Relaxed structures from a DFT study of Cu on Ga's site at the As core of the 30° Shockley partial in GaAs (F-43m)

They can include metastable forms and reference structures, such as a clean host or a free molecule. Learned potentials proposed many of the starting structures, and made any amorphous part.

The defect in the dipole's cell (As288CuGa287, charge +2), relaxed in r2SCAN:
576
Lattice="21.4436 -19.6645 0.9696 20.3312 19.6645 -0.8532 0 0 16.0337" pbc="T T T"
As 12.496 9.41 -0.367
Ga 28.723 10.232 -0.285
As 17.195 6.134 -0.191
As 24.151 6.121 -0.155
Ga 19.515 6.94 -0.156
Ga 26.456 6.938 -0.207
As 19.488 9.394 -0.169
As 26.427 9.392 -0.21
Ga 14.829 10.212 -0.24
Ga 21.804 10.206 -0.162
As 14.856 12.676 -0.211
Ga 24.115 13.48 -0.153
Ga 24.217 3.668 -0.1
As 21.806 12.662 -0.125
Ga 17.186 13.485 -0.138
As 24.141 15.934 -0.075
Ga 15.186 0.407 0.049
Ga 22.024 0.397 0.046
As 17.253 15.944 -0.048
Ga 19.583 16.777 -0.023
As 17.558 -3.678 0.22
Ga 26.862 -2.864 0.237
As 12.929 -0.36 0.231
Ga 12.973 -2.831 0.327
As 31.642 -3.588 0.394
Ga 10.727 -6.269 0.482
Ga 31.623 -6.073 0.493
As 10.757 -3.855 0.499
As 8.395 -6.995 0.6
Ga 6.105 -2.892 0.717
Ga 33.997 -2.812 0.856
As 6.15 -0.425 0.853
Ga 3.911 0.444 0.972
As 41.225 -0.423 1.103
Ga 38.935 0.413 1.166
As 4.225 2.885 1.202
As 34.164 -0.368 1.287
Ga 6.594 3.677 1.264
As 6.643 6.139 1.367
Ga 34.488 3.75 1.504
As 34.527 6.193 1.542
Ga 8.99 6.918 1.549
As 11.414 2.725 1.611
Ga 11.329 10.248 1.613
As 32.19 2.994 1.675
As 13.68 6.114 1.708
Ga 29.907 7 1.673
As 29.892 9.442 1.698
As 9.675 -0.537 1.815
Ga 13.702 3.635 1.775
Ga 27.678 3.677 1.848
As 27.621 6.135 1.79
Ga 16.009 6.93 1.797
Ga 22.99 6.933 1.849
As 15.995 9.394 1.778
As 22.96 9.388 1.839
Ga 18.322 10.205 1.832
Ga 25.269 10.204 1.802
As 25.265 12.657 1.835
As 18.428 2.855 1.905
As 25.381 2.852 1.909
Ga 20.74 3.667 1.917
As 20.677 6.121 1.857
As 18.337 12.666 1.87
Ga 20.657 13.484 1.888
As 23.218 -0.422 2.047
As 30.044 -0.411 1.952
Ga 25.519 0.398 2.008
As 20.711 15.942 1.977
Ga 23.027 16.775 1.955
As 16.267 -0.406 2.115
Ga 18.565 0.405 2.07
As 18.73 -16.787 2.211
Ga 21.043 -15.957 2.174
As 21.042 -3.685 2.194
Ga 16.401 -2.856 2.225
Ga 23.355 -2.874 2.194
Cu 11.78 0.427 2.154
As 21.109 -13.501 2.256
Ga 16.499 -12.663 2.315
Ga 23.431 -12.686 2.262
As 16.502 -10.212 2.342
As 23.453 -10.228 2.293
Ga 18.813 -9.401 2.296
Ga 25.779 -9.418 2.333
As 25.769 -6.959 2.308
As 18.789 -6.949 2.281
Ga 21.102 -6.138 2.262
As 14.104 -3.675 2.329
As 28.053 -3.683 2.284
Ga 30.372 -2.827 2.322
Ga 14.152 -6.132 2.362
Ga 28.095 -6.142 2.378
Ga 9.553 -2.929 2.42
Ga 32.169 0.651 2.381
As 30.452 -10.263 2.479
Ga 11.875 -9.428 2.469
As 11.861 -6.981 2.502
As 32.793 -6.936 2.532
Ga 7.236 -6.187 2.616
As 7.257 -3.743 2.672
Ga 7.531 0.376 2.74
Ga 35.134 -6.154 2.751
As 35.19 -3.692 2.841
Ga 37.545 -2.892 2.933
As 2.835 -0.424 2.976
Ga 0.55 0.422 3.041
As 37.79 -0.437 3.152
Ga 35.506 0.366 3.254
As 7.795 2.806 3.255
As 35.616 2.857 3.463
Ga 10.189 3.521 3.56
As 10.174 6.039 3.571
Ga 33.377 6.996 3.563
As 12.494 9.397 3.641
Ga 31.083 3.846 3.688
As 31.05 6.263 3.682
Ga 12.491 6.915 3.688
Ga 28.735 10.231 3.719
As 14.908 2.835 3.825
As 28.841 2.859 3.841
As 17.182 6.116 3.818
Ga 26.462 6.947 3.798
As 19.485 9.388 3.839
As 26.431 9.4 3.797
Ga 14.825 10.212 3.77
Ga 21.803 10.205 3.846
As 14.845 12.679 3.8
As 21.914 2.85 3.931
Ga 17.232 3.657 3.886
Ga 24.217 3.667 3.907
As 24.157 6.122 3.852
Ga 19.504 6.93 3.852
As 21.814 12.664 3.882
Ga 17.177 13.484 3.876
Ga 24.128 13.487 3.854
As 24.181 15.946 3.932
Ga 22.058 0.399 4.042
Ga 28.912 0.375 3.977
As 17.234 15.943 3.972
Ga 19.561 16.773 3.991
As 12.685 -0.436 4.143
As 19.763 -0.418 4.064
As 26.627 -0.427 4.055
Ga 15.006 0.38 4.089
As 22.186 -16.782 4.175
Ga 17.576 -15.96 4.23
Ga 24.518 -15.955 4.181
As 17.574 -3.685 4.224
As 24.531 -3.694 4.221
Ga 19.876 -2.87 4.189
As 17.64 -13.501 4.304
As 24.589 -13.499 4.27
Ga 19.952 -12.681 4.267
Ga 26.924 -12.69 4.329
As 19.967 -10.224 4.298
Ga 22.285 -9.412 4.293
As 15.325 -6.953 4.348
As 22.267 -6.956 4.275
Ga 17.63 -6.135 4.287
Ga 24.588 -6.149 4.297
Ga 26.849 -2.873 4.254
Ga 12.955 -2.847 4.347
As 13.048 -10.231 4.443
As 26.953 -10.227 4.351
Ga 15.348 -9.402 4.356
As 29.3 -6.939 4.407
As 31.659 -3.587 4.398
Ga 29.288 -9.416 4.457
Ga 10.672 -6.121 4.492
Ga 31.629 -6.073 4.5
As 10.641 -3.643 4.501
As 8.386 -6.984 4.606
Ga 6.17 -2.898 4.721
As 6.414 -0.437 4.812
Ga 34.038 -2.849 4.851
Ga 4.093 0.416 4.942
Ga 32.252 0.647 4.865
As 41.153 -0.425 5.132
Ga 38.865 0.417 5.209
As 4.253 2.872 5.201
As 34.378 -0.433 5.282
Ga 6.608 3.669 5.251
As 6.651 6.132 5.361
Ga 34.508 3.756 5.482
As 34.534 6.197 5.549
Ga 8.996 6.905 5.543
As 32.226 2.974 5.64
Ga 11.329 10.246 5.62
As 11.386 2.756 5.693
As 13.674 6.104 5.724
Ga 29.901 7.008 5.71
As 29.888 9.445 5.716
Ga 13.713 3.635 5.796
Ga 27.669 3.681 5.827
As 27.615 6.137 5.798
Ga 16.003 6.928 5.806
As 15.995 9.39 5.784
As 22.957 9.384 5.847
Ga 18.32 10.202 5.839
Ga 25.266 10.196 5.811
As 25.256 12.647 5.849
As 30.241 -0.356 5.946
As 18.429 2.852 5.908
As 25.374 2.851 5.918
Ga 20.742 3.665 5.922
As 20.676 6.119 5.863
Ga 22.989 6.93 5.854
As 18.341 12.662 5.874
Ga 20.66 13.483 5.892
Ga 23.033 16.78 5.949
Ga 18.589 0.403 6.042
Ga 25.482 0.396 6.046
As 20.717 15.942 5.974
As 16.298 -0.422 6.058
As 23.191 -0.426 6.074
As 18.715 -16.784 6.224
Ga 21.032 -15.954 6.187
As 21.039 -3.687 6.208
Ga 16.412 -2.869 6.222
Ga 23.351 -2.877 6.206
As 21.104 -13.498 6.266
Ga 16.503 -12.66 6.321
Ga 23.426 -12.679 6.272
As 23.452 -10.222 6.301
Ga 18.813 -9.401 6.307
Ga 25.78 -9.411 6.343
As 25.777 -6.951 6.315
As 18.787 -6.949 6.294
Ga 21.1 -6.14 6.274
As 14.124 -3.716 6.31
As 28.076 -3.664 6.288
Ga 30.401 -2.792 6.32
Ga 11.662 0.343 6.251
As 16.503 -10.21 6.354
Ga 11.874 -9.436 6.446
As 11.863 -6.995 6.442
Ga 14.163 -6.161 6.361
Ga 28.106 -6.129 6.385
As 30.457 -10.274 6.479
As 32.79 -6.939 6.542
Ga 7.227 -6.208 6.634
Ga 9.529 -3.001 6.623
As 7.228 -3.769 6.718
Ga 35.129 -6.153 6.771
As 35.174 -3.691 6.876
As 2.871 -0.417 6.917
Ga 7.358 0.429 6.941
Ga 37.524 -2.88 6.954
Ga 0.582 0.422 6.998
As 37.705 -0.418 7.208
As 9.531 -0.61 7.256
Ga 35.409 0.443 7.342
As 7.761 2.85 7.283
As 35.597 2.904 7.483
Ga 10.158 3.588 7.611
As 10.158 6.072 7.592
Ga 33.37 7 7.57
Ga 31.084 3.73 7.675
As 31.068 6.183 7.681
Ga 12.489 6.926 7.699
As 12.495 9.403 7.65
Ga 28.721 10.227 7.731
As 14.943 2.847 7.839
As 28.813 2.881 7.839
As 17.191 6.129 7.826
Ga 26.454 6.935 7.81
As 19.486 9.392 7.848
As 26.424 9.387 7.807
Ga 14.828 10.211 7.777
As 14.854 12.674 7.806
Ga 28.999 0.435 7.911
As 21.909 2.848 7.941
Ga 17.254 3.676 7.892
Ga 24.215 3.666 7.916
As 24.148 6.119 7.862
Ga 19.511 6.937 7.86
Ga 21.802 10.204 7.855
As 21.805 12.66 7.892
Ga 17.185 13.485 7.879
Ga 24.114 13.477 7.864
As 24.14 15.932 7.942
As 26.699 -0.415 8.031
As 17.252 15.943 7.969
Ga 19.581 16.777 7.994
As 19.723 -0.417 8.082
Ga 15.214 0.408 8.07
Ga 22.026 0.396 8.061
As 22.194 -16.783 8.173
Ga 17.575 -15.954 8.246
Ga 24.525 -15.957 8.179
As 17.563 -3.685 8.238
As 24.541 -3.688 8.227
Ga 19.868 -2.868 8.201
As 12.97 -0.46 8.177
As 17.637 -13.496 8.316
As 24.592 -13.501 8.269
Ga 19.951 -12.679 8.278
Ga 26.928 -12.7 8.331
As 19.969 -10.223 8.307
Ga 22.287 -9.41 8.303
As 22.272 -6.954 8.283
Ga 17.62 -6.137 8.299
Ga 24.594 -6.144 8.304
Ga 12.993 -2.915 8.324
Ga 26.862 -2.865 8.254
As 26.954 -10.234 8.355
Ga 15.338 -9.408 8.369
As 15.314 -6.959 8.366
As 29.297 -6.945 8.413
As 31.643 -3.59 8.41
As 13.027 -10.216 8.453
Ga 29.289 -9.424 8.46
Ga 10.73 -6.296 8.492
Ga 31.624 -6.075 8.509
As 10.757 -3.89 8.501
As 8.392 -7.004 8.615
Ga 6.104 -2.897 8.736
Ga 33.997 -2.812 8.873
As 6.146 -0.425 8.874
Ga 3.906 0.442 8.985
As 41.222 -0.424 9.12
Ga 38.934 0.414 9.183
As 4.223 2.885 9.219
As 34.164 -0.368 9.303
Ga 6.588 3.684 9.279
As 6.64 6.142 9.382
Ga 34.487 3.751 9.522
As 34.525 6.194 9.56
Ga 8.987 6.923 9.562
Ga 11.33 10.25 9.628
As 11.427 2.807 9.687
As 32.189 2.993 9.692
As 13.688 6.128 9.73
Ga 29.906 6.999 9.69
As 29.89 9.438 9.714
As 9.583 -0.62 9.786
Ga 13.743 3.67 9.804
As 27.62 6.133 9.807
Ga 16.014 6.942 9.815
As 16 9.401 9.795
Ga 18.324 10.211 9.849
Ga 25.268 10.202 9.819
As 18.43 2.856 9.922
As 25.38 2.851 9.925
Ga 20.742 3.668 9.934
Ga 27.678 3.677 9.865
As 20.677 6.122 9.874
Ga 22.989 6.934 9.866
As 22.96 9.388 9.856
As 18.339 12.669 9.887
As 25.263 12.654 9.851
Ga 20.658 13.486 9.905
As 30.043 -0.413 9.968
Ga 25.519 0.398 10.024
As 20.712 15.943 9.993
Ga 23.027 16.775 9.973
As 16.279 -0.413 10.132
As 23.217 -0.424 10.064
Ga 11.766 0.397 10.106
Ga 18.576 0.408 10.087
As 18.729 -16.786 10.227
Ga 21.042 -15.956 10.191
As 21.043 -3.686 10.213
Ga 16.409 -2.864 10.242
Ga 23.357 -2.875 10.212
As 21.108 -13.501 10.272
Ga 16.497 -12.663 10.335
Ga 23.43 -12.686 10.278
As 23.452 -10.229 10.309
Ga 18.812 -9.403 10.315
Ga 25.778 -9.418 10.349
As 18.789 -6.951 10.3
As 25.77 -6.96 10.323
Ga 21.103 -6.139 10.28
As 14.117 -3.701 10.344
As 28.054 -3.685 10.299
Ga 30.373 -2.827 10.338
As 16.5 -10.213 10.364
Ga 14.156 -6.152 10.381
Ga 28.096 -6.144 10.392
Ga 9.56 -3.005 10.433
Ga 32.168 0.651 10.397
As 30.452 -10.263 10.493
Ga 11.875 -9.433 10.488
As 11.86 -6.992 10.52
As 32.794 -6.936 10.548
Ga 7.234 -6.197 10.632
As 7.253 -3.753 10.689
Ga 35.134 -6.152 10.768
Ga 7.497 0.416 10.765
As 35.191 -3.692 10.858
Ga 37.545 -2.891 10.949
As 2.834 -0.424 10.994
Ga 0.551 0.422 11.056
As 37.79 -0.436 11.169
Ga 35.506 0.367 11.272
As 7.799 2.83 11.273
As 35.615 2.857 11.48
Ga 10.178 3.586 11.619
As 10.165 6.073 11.598
Ga 33.377 6.997 11.583
Ga 31.083 3.846 11.705
As 31.049 6.262 11.699
Ga 12.493 6.93 11.708
As 12.495 9.406 11.659
Ga 28.735 10.23 11.736
As 17.188 6.126 11.836
Ga 26.463 6.948 11.815
As 26.432 9.4 11.814
Ga 14.826 10.219 11.787
As 14.847 12.683 11.817
As 14.925 2.856 11.854
As 21.916 2.852 11.947
As 28.84 2.858 11.858
Ga 17.249 3.67 11.907
Ga 24.219 3.668 11.923
As 24.158 6.123 11.868
Ga 19.509 6.937 11.87
As 19.489 9.394 11.856
Ga 21.805 10.209 11.863
As 21.817 12.667 11.899
Ga 17.178 13.487 11.892
Ga 24.13 13.488 11.871
As 24.186 15.948 11.947
Ga 28.912 0.375 11.993
As 17.235 15.945 11.99
Ga 19.562 16.775 12.007
As 19.765 -0.417 12.082
As 26.626 -0.428 12.072
Ga 15.053 0.411 12.105
Ga 22.061 0.401 12.06
As 22.186 -16.782 12.191
Ga 17.575 -15.96 12.247
Ga 24.516 -15.953 12.199
As 17.575 -3.685 12.244
As 24.532 -3.695 12.238
Ga 19.878 -2.868 12.209
As 12.731 -0.424 12.227
As 17.64 -13.502 12.323
As 24.587 -13.498 12.286
Ga 19.952 -12.681 12.284
Ga 26.921 -12.687 12.346
As 19.967 -10.225 12.316
Ga 22.286 -9.412 12.31
As 22.268 -6.957 12.292
Ga 17.63 -6.136 12.307
Ga 24.59 -6.15 12.314
Ga 12.94 -2.87 12.334
Ga 26.851 -2.874 12.27
As 26.953 -10.224 12.367
Ga 15.345 -9.4 12.381
As 15.322 -6.949 12.377
As 29.3 -6.935 12.422
As 31.66 -3.585 12.415
As 13.046 -10.231 12.464
Ga 29.288 -9.41 12.47
Ga 10.671 -6.127 12.511
Ga 31.63 -6.071 12.515
As 10.636 -3.652 12.53
As 8.385 -6.988 12.624
Ga 6.175 -2.898 12.74
As 6.417 -0.434 12.835
Ga 34.038 -2.848 12.868
Ga 32.252 0.647 12.881
Ga 4.095 0.418 12.956
As 41.156 -0.425 13.15
Ga 38.867 0.416 13.227
As 4.252 2.875 13.217
As 34.377 -0.433 13.299
Ga 6.604 3.676 13.277
As 6.65 6.14 13.378
Ga 34.507 3.756 13.5
As 34.534 6.197 13.568
Ga 8.99 6.933 13.562
Ga 11.33 10.254 13.636
As 11.38 2.788 13.717
As 32.226 2.974 13.657
As 13.677 6.115 13.741
Ga 29.902 7.009 13.728
As 29.889 9.448 13.734
Ga 13.716 3.648 13.826
Ga 27.67 3.682 13.844
As 27.616 6.139 13.816
Ga 16.006 6.935 13.824
As 15.998 9.396 13.8
Ga 25.268 10.2 13.828
As 18.439 2.859 13.927
As 25.374 2.852 13.935
Ga 20.749 3.67 13.94
As 20.681 6.123 13.88
Ga 22.992 6.934 13.871
As 22.96 9.387 13.864
Ga 18.323 10.207 13.856
As 18.343 12.665 13.891
As 25.259 12.65 13.866
Ga 20.662 13.486 13.909
As 30.24 -0.355 13.963
As 20.72 15.944 13.991
Ga 23.036 16.782 13.964
As 16.302 -0.415 14.077
As 23.192 -0.425 14.092
Ga 18.592 0.411 14.061
Ga 25.483 0.397 14.063
As 18.715 -16.785 14.24
Ga 21.032 -15.954 14.202
As 21.04 -3.687 14.226
Ga 16.404 -2.863 14.237
Ga 23.352 -2.876 14.223
As 21.105 -13.499 14.283
Ga 16.503 -12.66 14.34
Ga 23.427 -12.678 14.29
As 23.454 -10.222 14.318
Ga 18.814 -9.401 14.325
As 25.778 -6.95 14.333
As 18.788 -6.949 14.313
Ga 21.101 -6.14 14.291
As 14.105 -3.673 14.335
As 28.077 -3.663 14.305
Ga 30.402 -2.791 14.336
Ga 11.644 0.39 14.323
As 16.503 -10.21 14.374
Ga 25.782 -9.411 14.361
Ga 14.152 -6.134 14.384
Ga 28.107 -6.128 14.401
As 30.452 -10.255 14.499
Ga 11.874 -9.43 14.467
As 11.86 -6.985 14.468
As 32.791 -6.932 14.56
Ga 7.229 -6.203 14.651
As 7.233 -3.766 14.735
Ga 9.527 -2.97 14.654
Ga 35.13 -6.151 14.788
As 35.176 -3.689 14.894
As 2.877 -0.416 14.934
Ga 37.525 -2.879 14.971
Ga 0.585 0.422 15.016
Ga 7.368 0.438 14.961
As 37.706 -0.418 15.225
As 9.527 -0.591 15.289
As 7.769 2.862 15.298
Ga 35.409 0.442 15.359
As 35.598 2.902 15.5
As 10.156 6.095 15.602
Ga 33.37 7 15.588
Ga 10.167 3.612 15.654
Ga 31.084 3.73 15.692
As 31.069 6.184 15.698
Ga 12.488 6.933 15.716
Ga 28.999 0.436 15.928
As 14.952 2.855 15.855
As 28.813 2.883 15.856
Ga 17.259 3.682 15.91
As 26.699 -0.413 16.049
As 21.911 2.85 15.96
As 19.722 -0.414 16.101
As 22.194 -16.782 16.189
Ga 24.525 -15.957 16.195
As 24.542 -3.686 16.244
Ga 19.863 -2.866 16.216
Ga 17.576 -15.956 16.263
As 17.639 -13.498 16.333
As 24.593 -13.501 16.287
Ga 19.952 -12.68 16.295
As 19.971 -10.224 16.324
Ga 22.289 -9.409 16.32
As 22.273 -6.954 16.3
Ga 17.619 -6.131 16.314
Ga 24.595 -6.143 16.321
Ga 26.93 -12.7 16.35
As 26.954 -10.233 16.375
Ga 15.336 -9.399 16.385
As 15.309 -6.944 16.381
As 29.296 -6.94 16.434
As 13.028 -10.213 16.471
Ga 29.287 -9.417 16.481
